Relaxed surfaces of HfSi3 (Cmcm)

Miller indices refer to the conventional cell with roughly a = 3.6 Å, b = 19.4 Å, c = 3.6 Å. A slab's termination, or an adsorbate's site, needn't be the most stable one. Unless it was free, the lattice is the bulk crystal's, which may come from another functional.

A (131) slab (10 Hf and 30 Si atoms), relaxed in r2SCAN:
40
Lattice="5.214 0 0 1.31 10.268 0 0 0 25.534" pbc="T T F"
Si 3.256 8.686 7.479
Si 0.745 1.478 7.617
Si 3.109 1.49 7.605
Si 1.844 6.877 7.989
Hf 5.845 9.449 8.043
Hf 4.48 6.213 8.158
Si 0.551 3.766 8.315
Si 3.278 3.761 8.32
Si 0.596 0.554 9.943
Si 3.223 0.555 9.922
Si 5.854 7.693 10.039
Hf 1.924 5.153 10.299
Hf 3.22 8.472 10.349
Si 0.589 2.793 10.701
Si 3.27 2.79 10.701
Si 4.531 5.833 10.719
Si 1.974 9.821 12.386
Si 4.502 9.821 12.407
Si 3.232 6.783 12.509
Hf 4.559 4.115 12.774
Hf 5.843 7.485 12.76
Si 1.956 4.817 13.025
Si 0.686 1.78 13.127
Si 3.214 1.779 13.148
Si 5.871 5.767 14.815
Si 1.918 8.811 14.833
Si 4.599 8.807 14.833
Hf 1.968 3.128 15.185
Hf 3.264 6.447 15.235
Si 4.548 3.908 15.495
Si 0.655 0.777 15.612
Si 3.282 0.779 15.591
Si 1.91 7.839 17.214
Si 4.637 7.835 17.219
Hf 0.708 5.387 17.376
Hf 4.557 2.151 17.491
Si 3.344 4.723 17.545
Si 2.079 10.111 17.929
Si 4.443 10.122 17.917
Si 1.932 2.914 18.055

A (010) slab (4 Hf and 12 Si atoms), relaxed in r2SCAN:
16
Lattice="3.6899 0 0 0 3.6838 0 0 0 31.6477" pbc="T T F"
Si 2.767 0 7.413
Si 0.922 1.842 7.411
Hf 0.922 0 9.602
Si 2.767 1.842 10.199
Si 0.922 1.842 11.81
Hf 2.767 0 12.632
Si 0.922 0 14.645
Si 2.767 1.842 14.647
Si 0.922 0 17
Si 2.767 1.842 17.003
Hf 0.922 1.842 19.016
Si 2.767 0 19.837
Si 0.922 0 21.448
Hf 2.767 1.842 22.046
Si 2.767 0 24.237
Si 0.922 1.842 24.235

A (021) slab (8 Hf and 24 Si atoms), relaxed in r2SCAN:
32
Lattice="3.6838 0 0 1.8419 10.186 0 0 0 27.8854" pbc="T T F"
Si 3.685 2.208 7.415
Si 3.685 8.036 7.639
Si 3.683 4.37 8.469
Hf 1.843 9.918 8.553
Si 1.843 1.696 9.066
Hf 1.842 6.447 9.076
Si 3.684 8.488 9.931
Si 1.84 3.843 10.045
Si 3.685 0.981 10.924
Si 3.684 6.393 11.062
Si 3.684 3.138 11.864
Hf 1.842 8.619 11.916
Hf 1.842 5.04 12.544
Si 1.842 0.355 12.584
Si 3.684 7.211 13.343
Si 1.841 2.498 13.534
Si 1.843 9.854 14.352
Si 3.684 5.141 14.542
Si 3.683 1.811 15.301
Hf 1.842 7.312 15.341
Hf 1.841 3.733 15.97
Si 3.684 9.214 16.021
Si 3.684 5.959 16.823
Si 1.841 1.185 16.962
Si 1.844 8.509 17.841
Si 3.683 3.864 17.954
Si 3.682 0.47 18.819
Hf 1.842 5.905 18.809
Hf 1.84 2.434 19.332
Si 3.685 7.982 19.416
Si 3.683 4.316 20.246
Si 3.682 10.144 20.47

A (130) slab (8 Hf and 24 Si atoms), relaxed in r2SCAN:
32
Lattice="3.6899 0 0 0 10.9851 0 0 0 27.3214" pbc="T T F"
Si 0.922 10.803 7.507
Hf 0.922 2.336 8.277
Si 0.922 5.204 8.275
Si 0.922 8.782 8.771
Si 2.767 0.577 9.066
Si 2.767 4.058 9.192
Hf 2.767 6.893 9.676
Si 2.767 9.548 10.273
Si 0.922 1.534 10.745
Hf 0.922 4.193 11.243
Si 0.922 7.197 11.611
Si 0.922 10.49 11.93
Si 2.767 2.454 12.256
Si 2.767 5.845 12.38
Hf 2.767 8.749 12.919
Si 2.767 0.438 13.476
Si 0.922 3.4 13.845
Hf 0.922 6.076 14.403
Si 0.922 8.979 14.941
Si 0.922 1.385 15.065
Si 2.767 4.334 15.391
Si 2.767 7.627 15.71
Hf 2.767 10.631 16.078
Si 2.767 2.305 16.576
Si 0.922 5.276 17.048
Hf 0.922 7.931 17.646
Si 0.922 10.766 18.129
Si 0.922 3.262 18.255
Si 2.767 6.042 18.55
Hf 2.767 1.503 19.044
Si 2.767 9.62 19.046
Si 2.767 4.021 19.814

A (171) slab (12 Hf and 36 Si atoms), relaxed in r2SCAN:
48
Lattice="5.214 0 0 1.3186 13.168 0 0 0 26.5357" pbc="T T F"
Si 4.402 10.741 7.67
Si 2.013 10.76 7.685
Hf 5.771 13.031 8.216
Si 1.83 0.468 8.316
Si 3.229 2.376 8.455
Hf 0.598 2.902 9.243
Si 4.436 9.031 9.32
Si 2.018 9.054 9.336
Si 2.031 5.188 9.558
Si 4.403 5.199 9.565
Hf 3.252 11.431 10.117
Si 5.855 11.731 10.439
Si 0.611 0.589 10.546
Hf 3.204 1.196 11.073
Si 1.893 7.044 11.064
Si 4.572 7.029 11.084
Si 1.931 3.541 11.479
Si 4.511 3.539 11.481
Hf 5.842 9.415 11.71
Si 3.253 9.995 12.285
Si 4.58 12.032 12.489
Si 1.89 5.277 13.06
Si 4.58 5.273 13.063
Hf 1.962 12.557 13.057
Si 1.988 1.711 13.475
Si 4.512 1.715 13.472
Hf 3.234 7.599 13.479
Si 5.83 8.124 14.046
Si 1.944 10.161 14.251
Hf 4.569 10.741 14.826
Si 1.947 3.447 15.057
Si 4.581 3.449 15.054
Hf 0.674 5.792 15.463
Si 3.304 13.111 15.471
Si 5.839 13.127 15.451
Si 3.267 6.399 15.989
Si 4.556 8.424 16.096
Hf 1.944 8.724 16.418
Si 1.847 1.8 16.977
Si 4.689 1.788 16.971
Si 3.178 11.102 17.2
Si 5.975 11.125 17.215
Hf 3.28 4.086 17.293
Si 0.649 4.612 18.081
Si 2.048 6.519 18.219
Hf 4.639 7.125 18.32
Si 3.184 9.396 18.85
Si 6.009 9.415 18.866

A (151) slab (10 Hf and 30 Si atoms), relaxed in r2SCAN:
40
Lattice="5.214 0 0 -1.2927 11.516 0 0 0 24.4218" pbc="T T F"
Si 0.561 1.037 7.546
Si 3.3 1.088 7.504
Si 0.626 5.889 7.64
Hf 1.863 3.389 7.762
Si 4.45 3.968 7.771
Hf 3.213 6.508 8.343
Si -0.572 8.802 8.364
Si 1.804 8.821 8.377
Si -0.686 10.953 9.432
Si 1.92 10.97 9.43
Hf 4.516 1.871 9.855
Si 3.246 4.373 9.956
Si 1.916 2.403 10.174
Hf 0.613 5.06 10.39
Si -0.697 7.433 10.498
Si 1.943 7.426 10.507
Si -0.702 9.427 11.746
Si 1.96 9.429 11.737
Hf 1.931 0.276 11.81
Si 0.637 2.96 12.121
Si 4.543 0.892 12.301
Hf 3.248 3.576 12.612
Si -0.625 5.941 12.676
Si 1.927 5.938 12.684
Si -0.63 7.935 13.924
Si 1.944 7.941 13.915
Hf 3.274 10.307 14.032
Si 3.264 1.448 14.248
Si 0.64 10.995 14.466
Hf 0.663 1.98 14.566
Si 1.966 4.397 14.991
Si 4.573 4.415 14.99
Si 2.082 6.546 16.045
Si 4.459 6.565 16.058
Hf 0.673 8.86 16.079
Hf 3.316 0.463 16.659
Si -0.564 11.4 16.651
Si 3.26 9.478 16.782
Si 1.88 2.763 16.917
Si 4.619 2.814 16.875

A (152) slab (14 Hf and 42 Si atoms), relaxed in r2SCAN:
56
Lattice="8.2399 0 0 0.0055 10.3512 0 0 0 25.7674" pbc="T T F"
Si 1.45 8.148 7.536
Si 0.456 2.397 8.053
Hf 2.086 0.246 8.378
Si 4.556 1.35 8.479
Si 3.744 8.422 8.498
Si 1.412 5.991 8.561
Hf 2.834 3.623 8.679
Si 3.797 6.124 9.119
Si 6.021 8.798 9.051
Si 5.431 3.343 9.355
Hf 7.027 0.9 9.715
Si 0.437 9.053 9.738
Si 6.264 6.549 9.901
Hf 7.906 4.323 9.979
Si 1.255 1.976 10.22
Si 2.834 9.408 10.628
Si 0.432 6.875 10.655
Si 2.072 4.03 11.115
Hf 3.728 1.552 11.246
Si 5.372 9.716 11.297
Si 2.915 7.17 11.392
Hf 4.558 5.001 11.529
Si 6.186 2.624 11.622
Si 5.465 7.499 12.122
Si 7.773 10.054 12.061
Si 7.035 4.661 12.531
Hf 0.402 2.182 12.732
Si 2.057 0.014 12.845
Si 7.857 7.873 12.922
Hf 1.272 5.705 13.035
Si 2.879 3.225 13.237
Si 4.449 0.388 13.646
Si 2.147 8.184 13.707
Si 3.728 5.262 14.145
Hf 5.356 2.886 14.238
Si 6.999 0.717 14.376
Hf 6.187 6.335 14.522
Si 4.548 8.522 14.471
Si 7.843 3.856 14.653
Si 1.242 1.012 15.112
Si 7.086 8.83 15.139
Si 0.42 5.911 15.547
Hf 2.008 3.564 15.788
Si 3.65 1.338 15.866
Si 1.243 9.185 16.029
Hf 2.887 6.987 16.052
Si 4.483 4.544 16.413
Si 6.117 1.763 16.648
Si 3.898 9.44 16.716
Hf 7.08 4.264 17.089
Si 0.263 1.896 17.206
Si 5.358 6.537 17.289
Si 6.175 9.816 17.269
Hf 7.828 7.64 17.39
Si 1.218 5.49 17.714
Si 0.23 10.09 18.231

A (111) slab (8 Hf and 24 Si atoms), relaxed in r2SCAN:
32
Lattice="5.214 0 0 -1.3013 9.5833 0 0 0 24.4643" pbc="T T F"
Si 1.926 8.333 7.5
Hf -0.702 7.529 7.713
Si 0.723 2.868 8.359
Si 3.077 2.907 8.423
Si 3.223 5.286 8.411
Si 0.563 5.265 8.482
Si 1.87 0.054 8.905
Hf 4.495 0.744 9.253
Hf 1.932 7.107 10.058
Si -0.652 7.898 10.268
Si 0.607 2.568 10.834
Si 3.309 2.566 10.902
Si 0.573 4.925 10.979
Si 3.287 4.926 10.97
Si 3.224 9.233 11.714
Hf 1.946 0.4 11.772
Hf -0.671 6.701 12.692
Si 1.964 7.451 12.75
Si 0.703 2.176 13.485
Si 3.203 2.175 13.494
Si 0.669 4.533 13.631
Si 3.181 4.535 13.562
Si 0.626 8.786 14.197
Hf 3.256 9.577 14.407
Hf 1.995 6.357 15.211
Si -0.595 7.047 15.559
Si 0.712 1.836 15.982
Si 3.412 4.194 16.041
Si 3.266 1.815 16.053
Si 0.553 4.233 16.106
Hf 0.676 9.155 16.751
Si 3.262 8.352 16.964

A (061) slab (10 Hf and 30 Si atoms), relaxed in r2SCAN:
40
Lattice="3.6838 0 0 1.8419 14.5835 0 0 0 26.9877" pbc="T T F"
Si 3.684 5.099 7.664
Si 1.842 0.484 7.929
Hf 1.842 3.161 8.302
Si 3.686 10.413 8.618
Si 1.842 13.738 8.952
Hf 1.842 6.345 9.326
Si 1.844 9.152 9.339
Si 3.684 1.948 9.726
Si 3.684 4.429 9.942
Si 3.68 12.277 10.043
Hf 1.842 0.323 10.741
Si 3.684 7.628 10.83
Si 1.842 10.636 11.274
Hf 1.842 3.683 11.753
Si 1.842 6.374 12.015
Si 3.684 1.793 12.31
Si 1.842 13.947 12.341
Si 3.684 9.326 12.476
Hf 3.683 12.033 12.86
Si 3.684 4.985 13.254
Si 1.842 7.956 13.733
Hf 1.843 0.909 14.128
Si 1.842 3.615 14.512
Si 1.842 13.578 14.647
Si 1.842 11.148 14.677
Si 3.683 6.567 14.973
Hf 3.684 9.259 15.235
Si 3.684 2.306 15.714
Si 1.842 5.313 16.157
Hf 3.684 12.618 16.247
Si 1.845 0.664 16.945
Si 1.842 8.512 17.046
Si 1.842 10.993 17.262
Si 3.682 3.79 17.649
Hf 3.684 6.596 17.662
Si 1.842 13.787 18.035
Si 1.84 2.528 18.369
Hf 3.684 9.78 18.685
Si 3.684 12.457 19.059
Si 1.842 7.842 19.324

A (170) slab (10 Hf and 30 Si atoms), relaxed in r2SCAN:
40
Lattice="3.6899 0 0 0 16.0117 0 0 0 27.3132" pbc="T T F"
Si 2.767 8.907 8.212
Si 0.922 3.622 8.534
Si 0.922 7.57 8.954
Hf 2.767 5.595 9.394
Si 0.922 10.159 9.509
Hf 0.922 0.948 9.618
Si 2.767 2.862 9.81
Si 0.922 14.351 9.809
Si 2.767 11.309 10.657
Si 2.767 15.627 11.004
Si 0.922 6.579 11.113
Hf 2.767 8.586 11.276
Hf 0.922 3.821 11.644
Si 0.922 12.75 11.554
Si 0.922 1.187 12.186
Si 2.767 5.699 12.296
Si 2.767 14.278 12.908
Si 0.922 9.651 13.005
Si 2.767 2.686 13.31
Hf 2.767 11.6 13.386
Hf 0.922 6.805 13.927
Si 0.922 15.718 14.003
Si 2.767 8.753 14.308
Si 0.922 4.127 14.405
Si 0.922 12.705 15.017
Si 2.767 1.206 15.127
Hf 2.767 14.583 15.669
Si 2.767 5.655 15.759
Hf 0.922 9.818 16.037
Si 2.767 11.825 16.201
Si 0.922 2.777 16.309
Si 0.922 7.095 16.656
Si 2.767 4.053 17.505
Si 0.922 15.542 17.503
Hf 2.767 1.445 17.695
Si 2.767 8.245 17.804
Hf 0.922 12.809 17.919
Si 2.767 10.834 18.359
Si 2.767 14.783 18.779
Si 0.922 9.497 19.101

A (261) slab (14 Hf and 42 Si atoms), relaxed in r2SCAN with the first 22 atoms held:
56
Lattice="8.2481 0 0 -2.4679 10.7043 0 0 0 25.0517" pbc="T T F"
Si 2.471 1.84 10.624
Si -0.825 7.542 10.806
Si 0.825 9.299 10.792
Si -0.003 4.297 10.974
Hf 1.648 6.466 11.174
Si 4.944 1.459 11.354
Si 2.471 3.917 11.705
Hf 3.299 9.615 11.885
Si 7.417 1.079 12.085
Si 4.121 6.781 12.268
Si 5.772 8.538 12.253
Si 4.944 3.536 12.436
Hf 6.595 5.705 12.636
Si 1.643 0.698 12.816
Si 7.417 3.156 13.167
Hf -0.003 8.854 13.347
Si 4.116 0.318 13.547
Si 0.82 6.02 13.729
Si 2.471 7.777 13.715
Si 1.643 2.775 13.897
Hf 3.293 4.943 14.098
Si 4.121 10.641 14.278
Hf 7.521 1.163 7.636
Si 0.907 3.257 7.677
Si 1.736 0.132 7.761
Si 5.775 9.264 7.79
Si 6.629 5.825 8.177
Hf -0.148 8.102 8.396
Si 3.103 2.918 8.481
Si 0.657 5.415 8.751
Hf 4.113 0.421 9.056
Si 5.785 2.573 9.092
Si 2.405 8.278 9.1
Si 4.077 9.98 9.239
Si 3.368 5.002 9.608
Si 0.07 2.253 9.832
Hf 4.951 7.297 9.764
Si 5.786 4.699 10.153
Hf -1.677 10.378 10.421
Si 4.14 2.433 14.584
Hf 4.942 8.06 14.833
Si -1.785 10.453 14.891
Si 5.737 5.267 15.254
Si -0.807 6.828 15.269
Si 6.546 2.026 15.424
Hf -0.013 4.178 15.477
Si 1.088 9.979 15.722
Hf 1.718 7.286 16.114
Si 0.911 1.739 16.151
Si -0.918 8.816 16.439
Si 3.292 9.564 16.491
Si 3.189 1.399 16.683
Si 2.35 4.557 16.767
Si 4.101 6.098 16.758
Hf 4.832 3.416 16.904
Si 5.602 0.993 17.574

A (043) slab (18 Hf and 54 Si atoms), relaxed in r2SCAN:
72
Lattice="3.6838 0 0 1.8419 29.4231 0 0 0 26.8983" pbc="T T F"
Si 3.684 2.608 7.578
Si 3.684 27.753 8.248
Si 3.684 4.904 8.255
Si 3.684 22.018 8.634
Hf 1.842 6.894 8.766
Hf 3.684 0.276 8.935
Si 3.684 8.906 8.999
Si 1.842 2.257 9.266
Si 1.842 17.705 9.286
Si 3.683 24.263 9.458
Si 1.842 11.965 9.78
Si 1.842 4.494 9.939
Hf 1.842 26.367 9.85
Hf 3.684 19.661 9.978
Si 1.842 21.665 10.328
Si 1.842 14.233 10.501
Si 3.684 28.481 10.476
Si 3.684 7.199 10.633
Hf 3.684 16.3 10.917
Hf 1.842 9.501 11
Si 1.841 23.901 11.082
Si 3.684 1.788 11.189
Si 3.684 11.545 11.382
Si 1.842 18.428 11.512
Si 3.684 4.04 11.843
Si 3.684 26.537 11.83
Si 3.683 13.806 12.12
Hf 1.842 6.015 12.245
Si 3.684 21.158 12.231
Hf 1.842 28.811 12.435
Si 3.684 8.316 12.706
Si 1.842 1.368 12.902
Si 1.842 16.495 12.884
Si 3.684 23.386 12.958
Si 1.842 11.058 13.326
Hf 1.842 25.353 13.429
Hf 3.684 18.749 13.469
Si 1.842 3.622 13.572
Si 1.842 20.716 13.94
Si 1.842 13.311 13.996
Si 3.684 27.608 14.014
Si 3.684 6.364 14.192
Hf 3.684 15.292 14.464
Hf 1.842 8.665 14.653
Si 1.842 22.945 14.667
Si 3.684 0.874 14.778
Si 3.684 10.64 15.055
Si 1.842 17.565 15.069
Si 3.684 25.675 15.386
Si 3.684 3.135 15.517
Si 3.683 12.891 15.709
Si 3.684 20.201 15.817
Hf 1.842 5.178 15.898
Hf 1.842 27.803 15.981
Si 3.684 7.481 16.265
Si 1.842 0.447 16.398
Si 1.842 15.621 16.422
Si 3.684 22.438 16.57
Hf 1.842 24.441 16.92
Si 1.842 10.186 16.96
Hf 3.684 17.735 17.048
Si 1.842 2.714 17.118
Si 1.842 19.84 17.441
Si 1.842 12.423 17.633
Si 3.684 26.397 17.612
Si 3.684 5.773 17.899
Hf 3.684 14.403 17.963
Hf 1.842 7.786 18.132
Si 1.842 22.084 18.264
Si 3.684 9.775 18.643
Si 1.842 16.349 18.65
Si 3.684 12.072 19.32
